Relaxed structures from a DFT study of O on N's site at the I1 stacking fault on (0001) in GaN (P63mc)

They can include metastable forms and reference structures, such as a clean host or a free molecule. Learned potentials proposed many of the starting structures, and made any amorphous part.

A guest at one site (Ga108N107O, charge +1), relaxed in r2SCAN:
216
Lattice="9.551 -5.5143 0 0 11.0286 0 -1.5918 0.9191 23.3344" pbc="T T T"
N 4.775 -2.757 1.943
N 7.969 -2.751 1.943
N 0.01 0.005 1.943
N 3.173 0.005 1.943
N 6.365 0.001 1.946
O 1.592 2.757 1.946
N 4.766 2.763 1.943
N 7.959 2.757 1.943
N -0.001 5.503 1.943
N 3.184 5.503 1.943
N 6.369 5.516 1.946
N 1.592 8.269 1.946
Ga 4.779 -0.924 2.59
Ga 7.951 -0.914 2.596
Ga -0.067 1.8 2.613
Ga 3.25 1.8 2.613
Ga 6.373 1.837 2.59
Ga 4.783 4.6 2.596
Ga 7.955 4.59 2.59
Ga 1.592 4.672 2.613
Ga -0.003 7.358 2.59
Ga 3.186 7.358 2.59
Ga 6.361 7.352 2.59
Ga 1.592 10.1 2.596
N 6.37 -3.675 4.537
N 4.773 -0.918 4.537
N 7.957 -0.918 4.54
N 0.007 1.842 4.531
N 3.177 1.842 4.531
N 6.365 1.84 4.537
N 1.592 4.587 4.531
N 4.777 4.596 4.54
N 7.962 4.597 4.537
N 0 7.349 4.537
N 3.183 7.349 4.537
N 1.592 10.108 4.54
Ga 4.775 -2.757 5.187
Ga 7.954 -2.752 5.191
Ga 3.182 -0.007 5.191
Ga 6.364 0.002 5.189
Ga 1.592 2.757 5.195
Ga 4.78 2.762 5.191
Ga 7.959 2.757 5.187
Ga -0.007 5.516 5.191
Ga 3.19 5.516 5.191
Ga 6.37 5.516 5.189
Ga 1.592 8.268 5.189
Ga 0.002 11.022 5.191
N 4.775 -2.757 7.132
N 7.961 -2.758 7.132
N 0 0.002 7.132
N 3.183 0.002 7.133
N 6.367 0 7.133
N 1.592 2.757 7.131
N 4.774 2.756 7.133
N 7.959 2.757 7.132
N 0.001 5.513 7.132
N 3.182 5.513 7.133
N 6.367 5.514 7.133
N 1.592 8.271 7.133
Ga 6.367 -3.676 7.781
Ga 1.592 -0.919 7.781
Ga 4.776 -0.919 7.781
Ga 7.959 -0.919 7.781
Ga -0.001 1.838 7.784
Ga 3.184 1.838 7.784
Ga 6.368 1.838 7.781
Ga 1.592 4.596 7.784
Ga 4.776 4.596 7.782
Ga 7.959 4.595 7.781
Ga 0 7.353 7.781
Ga 3.184 7.353 7.781
N 6.368 -3.676 9.728
N 1.592 -0.919 9.728
N 4.775 -0.919 9.728
N 7.959 -0.919 9.728
N 0 1.838 9.729
N 3.183 1.838 9.729
N 6.367 1.838 9.728
N 1.592 4.595 9.729
N 4.775 4.595 9.728
N 7.959 4.595 9.728
N 0 7.352 9.728
N 3.184 7.352 9.728
Ga 4.775 -2.757 10.37
Ga 7.959 -2.757 10.371
Ga 0 0 10.371
Ga 3.183 0 10.371
Ga 6.367 0 10.37
Ga 1.592 2.757 10.373
Ga 4.776 2.757 10.371
Ga 7.959 2.757 10.37
Ga 0 5.514 10.371
Ga 3.184 5.514 10.371
Ga 6.368 5.515 10.37
Ga 1.592 8.271 10.37
N 4.775 -2.757 12.322
N 7.959 -2.757 12.322
N 0 0 12.322
N 3.183 0 12.322
N 6.367 0 12.322
N 1.592 2.757 12.323
N 4.775 2.757 12.322
N 7.959 2.757 12.322
N 0 5.514 12.322
N 3.183 5.514 12.322
N 6.367 5.514 12.322
N 1.592 8.271 12.322
Ga 7.959 -4.595 12.965
Ga 3.183 -1.838 12.965
Ga 6.367 -1.838 12.965
Ga 1.592 0.919 12.965
Ga 4.775 0.919 12.965
Ga 7.959 0.919 12.965
Ga 0 3.676 12.966
Ga 3.183 3.676 12.965
Ga 6.367 3.676 12.965
Ga 1.592 6.433 12.965
Ga 4.775 6.433 12.965
Ga 0 9.19 12.965
N 7.959 -4.595 14.918
N 3.183 -1.838 14.917
N 6.367 -1.838 14.918
N 1.591 0.919 14.918
N 4.775 0.919 14.918
N 7.959 0.919 14.918
N 0 3.676 14.919
N 3.183 3.676 14.918
N 6.367 3.676 14.917
N 1.591 6.433 14.918
N 4.775 6.433 14.918
N 0 9.191 14.918
Ga 4.775 -2.757 15.553
Ga 7.959 -2.757 15.554
Ga 0 0 15.553
Ga 3.183 0 15.553
Ga 6.367 0 15.553
Ga 1.591 2.757 15.554
Ga 4.775 2.757 15.553
Ga 7.959 2.757 15.553
Ga 0 5.514 15.554
Ga 3.183 5.514 15.553
Ga 6.367 5.514 15.553
Ga 1.592 8.271 15.553
N 4.776 -2.757 17.509
N 7.96 -2.757 17.512
N 0 0 17.51
N 3.183 0 17.509
N 6.367 0 17.51
N 1.591 2.757 17.512
N 4.775 2.757 17.509
N 7.959 2.757 17.509
N 0 5.514 17.512
N 3.183 5.514 17.51
N 6.367 5.514 17.509
N 1.592 8.271 17.509
Ga 7.959 -4.596 18.141
Ga 3.183 -1.838 18.141
Ga 6.366 -1.838 18.141
Ga 1.592 0.918 18.141
Ga 4.775 0.919 18.141
Ga 7.958 0.92 18.141
Ga 0 3.676 18.143
Ga 3.184 3.676 18.141
Ga 6.367 3.676 18.141
Ga 1.592 6.434 18.141
Ga 4.776 6.434 18.141
Ga 0 9.19 18.141
N 7.959 -4.595 20.103
N 3.183 -1.838 20.1
N 6.367 -1.838 20.103
N 1.592 0.919 20.103
N 4.775 0.919 20.1
N 7.959 0.919 20.103
N 0 3.676 20.111
N 3.184 3.676 20.103
N 6.367 3.676 20.1
N 1.592 6.434 20.103
N 4.775 6.433 20.1
N 0 9.19 20.1
Ga 7.954 -2.76 20.725
Ga 3.185 -0.001 20.73
Ga 6.365 0.001 20.73
Ga 1.597 2.754 20.725
Ga 4.777 2.756 20.73
Ga 7.959 2.759 20.73
Ga 0 5.52 20.725
Ga 3.185 5.515 20.73
Ga 6.365 5.513 20.73
Ga 1.592 8.273 20.73
Ga 4.773 8.271 20.73
Ga 0 11.026 20.73
N 4.776 -2.757 22.69
N 7.959 -2.757 22.705
N 3.183 0.001 22.69
N 6.365 0.001 22.69
N 1.592 2.757 22.705
N 4.774 2.757 22.69
N 7.959 2.756 22.69
N 0 5.514 22.705
N 3.185 5.515 22.69
N 6.368 5.515 22.69
N 1.591 8.27 22.69
N 0 11.026 22.69
Ga 0 3.676 23.235
Ga 3.183 -1.838 23.321
Ga 6.359 -1.833 23.32
Ga 1.591 0.909 23.32
Ga 4.773 0.92 23.324
Ga 7.95 0.923 23.32
Ga 3.192 3.682 23.32
Ga 6.367 3.676 23.321
Ga 1.6 6.438 23.32
Ga 4.778 6.435 23.324
Ga 0 9.188 23.324
Ga -1.591 11.938 23.32

A guest at one site (Ga108N107O, charge +1), relaxed in r2SCAN:
216
Lattice="9.551 -5.5143 0 0 11.0286 0 -1.5918 0.9191 23.3344" pbc="T T T"
Ga 7.953 -2.756 -0.002
Ga 3.183 -0.077 0.02
Ga 6.375 -0.004 0.004
Ga 9.547 0.005 -0.002
Ga 1.525 2.796 0.02
Ga 4.842 2.796 0.02
Ga 7.965 2.758 -0.002
Ga 3.183 5.524 0.004
Ga 6.371 5.519 -0.002
Ga 9.543 5.51 0.004
Ga 1.589 8.266 -0.002
Ga 4.778 8.266 -0.002
N 4.775 -2.754 1.944
N 7.962 -2.759 1.944
N 3.183 0.008 1.938
N 6.369 -0.001 1.947
N 1.598 2.753 1.938
N 4.768 2.753 1.938
N 7.956 2.756 1.944
N 0.002 5.513 1.944
N 3.183 5.516 1.947
N 6.364 5.513 1.944
N 1.592 8.275 1.944
N -0.002 11.028 1.947
Ga 6.367 -3.676 2.594
Ga 4.782 -0.921 2.599
Ga 7.962 -0.921 2.596
Ga -0.005 1.833 2.599
Ga 3.183 1.838 2.602
Ga 6.372 1.833 2.599
Ga 1.594 4.602 2.599
Ga 4.773 4.602 2.599
Ga 7.956 4.594 2.596
Ga 0 7.353 2.594
Ga 3.183 7.356 2.596
Ga 1.585 10.108 2.599
N 6.367 -3.676 4.539
N 1.593 -0.918 4.54
N 4.774 -0.918 4.54
N 7.959 -0.919 4.54
N 0.001 1.839 4.54
N 3.183 1.838 4.539
N 6.365 1.839 4.54
N 1.592 4.594 4.54
N 4.775 4.594 4.54
N 7.959 4.595 4.54
N 0 7.353 4.539
N 3.183 7.353 4.54
Ga 4.775 -2.758 5.188
Ga 7.958 -2.757 5.188
Ga -0.001 0 5.189
Ga 3.183 0 5.191
Ga 6.367 0 5.189
Ga 1.591 2.758 5.191
Ga 4.776 2.758 5.191
Ga 7.959 2.758 5.188
Ga -0.001 5.515 5.188
Ga 3.183 5.515 5.189
Ga 6.368 5.515 5.188
Ga 1.592 8.271 5.188
N 4.775 -2.757 7.135
N 7.959 -2.757 7.135
N 0 0 7.135
N 3.183 0.001 7.136
N 6.367 0 7.135
N 1.592 2.757 7.136
N 4.775 2.757 7.136
N 7.959 2.757 7.135
N 0 5.514 7.135
N 3.183 5.514 7.135
N 6.367 5.514 7.135
N 1.591 8.272 7.135
Ga 6.367 -3.676 7.779
Ga 1.591 -0.919 7.78
Ga 4.775 -0.919 7.78
Ga 7.959 -0.919 7.779
Ga -0.001 1.838 7.78
Ga 3.183 1.838 7.781
Ga 6.367 1.838 7.78
Ga 1.592 4.596 7.78
Ga 4.775 4.596 7.78
Ga 7.959 4.595 7.779
Ga 0 7.352 7.779
Ga 3.183 7.353 7.779
N 6.367 -3.676 9.729
N 1.592 -0.919 9.729
N 4.775 -0.919 9.729
N 7.959 -0.919 9.729
N 0 1.838 9.73
N 3.183 1.838 9.73
N 6.367 1.838 9.729
N 1.592 4.595 9.73
N 4.775 4.595 9.729
N 7.959 4.596 9.729
N 0 7.352 9.729
N 3.183 7.352 9.729
Ga 4.775 -2.757 10.367
Ga 7.959 -2.757 10.368
Ga 0 0 10.368
Ga 3.183 0 10.368
Ga 6.367 0 10.368
Ga 1.591 2.757 10.369
Ga 4.775 2.757 10.368
Ga 7.959 2.757 10.367
Ga 0 5.514 10.368
Ga 3.183 5.514 10.368
Ga 6.367 5.515 10.367
Ga 1.592 8.271 10.367
N 4.775 -2.757 12.322
N 7.959 -2.757 12.323
N 0 0 12.323
N 3.183 0 12.323
N 6.367 0 12.323
N 1.591 2.757 12.324
N 4.775 2.757 12.323
N 7.959 2.757 12.322
N 0 5.514 12.323
N 3.183 5.514 12.323
N 6.367 5.515 12.322
N 1.591 8.271 12.322
Ga 7.959 -4.595 12.961
Ga 3.183 -1.838 12.961
Ga 6.367 -1.838 12.961
Ga 1.591 0.919 12.962
Ga 4.775 0.919 12.961
Ga 7.959 0.919 12.961
Ga 0 3.676 12.962
Ga 3.183 3.676 12.962
Ga 6.367 3.676 12.961
Ga 1.591 6.433 12.961
Ga 4.775 6.433 12.961
Ga 0 9.191 12.961
N 7.959 -4.595 14.918
N 3.183 -1.838 14.917
N 6.367 -1.838 14.917
N 1.591 0.92 14.92
N 4.775 0.919 14.918
N 7.959 0.919 14.917
N 0 3.676 14.92
N 3.183 3.676 14.92
N 6.367 3.676 14.917
N 1.591 6.433 14.918
N 4.775 6.433 14.917
N -0.001 9.191 14.917
Ga 4.775 -2.757 15.548
Ga 7.958 -2.757 15.549
Ga -0.001 0 15.549
Ga 3.184 0 15.549
Ga 6.367 0 15.548
Ga 4.776 2.757 15.549
Ga 7.959 2.757 15.548
Ga -0.001 5.515 15.549
Ga 3.183 5.515 15.549
Ga 6.367 5.514 15.548
Ga 1.591 8.272 15.548
Ga 1.591 2.757 15.551
N 4.775 -2.757 17.507
N 7.959 -2.757 17.51
N 0 0 17.51
N 3.183 0 17.51
N 6.367 0 17.507
N 1.591 2.757 17.518
N 4.775 2.757 17.51
N 7.959 2.757 17.507
N -0.001 5.515 17.51
N 3.184 5.515 17.51
N 6.367 5.514 17.507
N 1.591 8.272 17.507
Ga 6.365 -1.837 18.138
Ga 1.591 0.913 18.132
Ga 4.777 0.918 18.137
Ga 7.957 0.92 18.138
Ga -0.006 3.679 18.132
Ga 3.188 3.679 18.132
Ga 6.369 3.677 18.138
Ga 1.591 6.436 18.137
Ga 4.777 6.435 18.138
Ga 7.957 6.432 18.137
Ga -0.001 9.189 18.138
Ga 3.183 9.189 18.138
N 3.183 -1.837 20.097
N 6.368 -1.838 20.097
N 1.592 0.919 20.112
N 4.777 0.918 20.097
N 7.96 0.918 20.097
N 0 3.676 20.112
N 3.183 3.676 20.112
N 6.366 3.676 20.097
N 1.591 6.436 20.097
N 4.774 6.433 20.097
N 7.957 6.432 20.097
N 0 9.192 20.097
Ga 1.592 2.757 20.642
Ga 4.775 -2.757 20.728
Ga 7.951 -2.763 20.727
Ga 3.192 -0.004 20.727
Ga 6.37 -0.001 20.731
Ga 4.783 2.752 20.727
Ga 7.959 2.757 20.728
Ga 0 5.524 20.727
Ga 3.183 5.524 20.727
Ga 6.365 5.513 20.731
Ga 1.592 8.274 20.731
Ga -0.009 11.024 20.727
N 4.775 -2.757 22.685
N 7.968 -2.763 22.685
N -0.001 0.011 22.685
N 3.184 0.011 22.685
N 6.369 -0.001 22.687
O 1.591 2.757 22.687
N 4.766 2.751 22.685
N 7.959 2.757 22.685
N 0.01 5.509 22.685
N 3.173 5.509 22.685
N 6.365 5.513 22.687
N 1.592 8.274 22.687
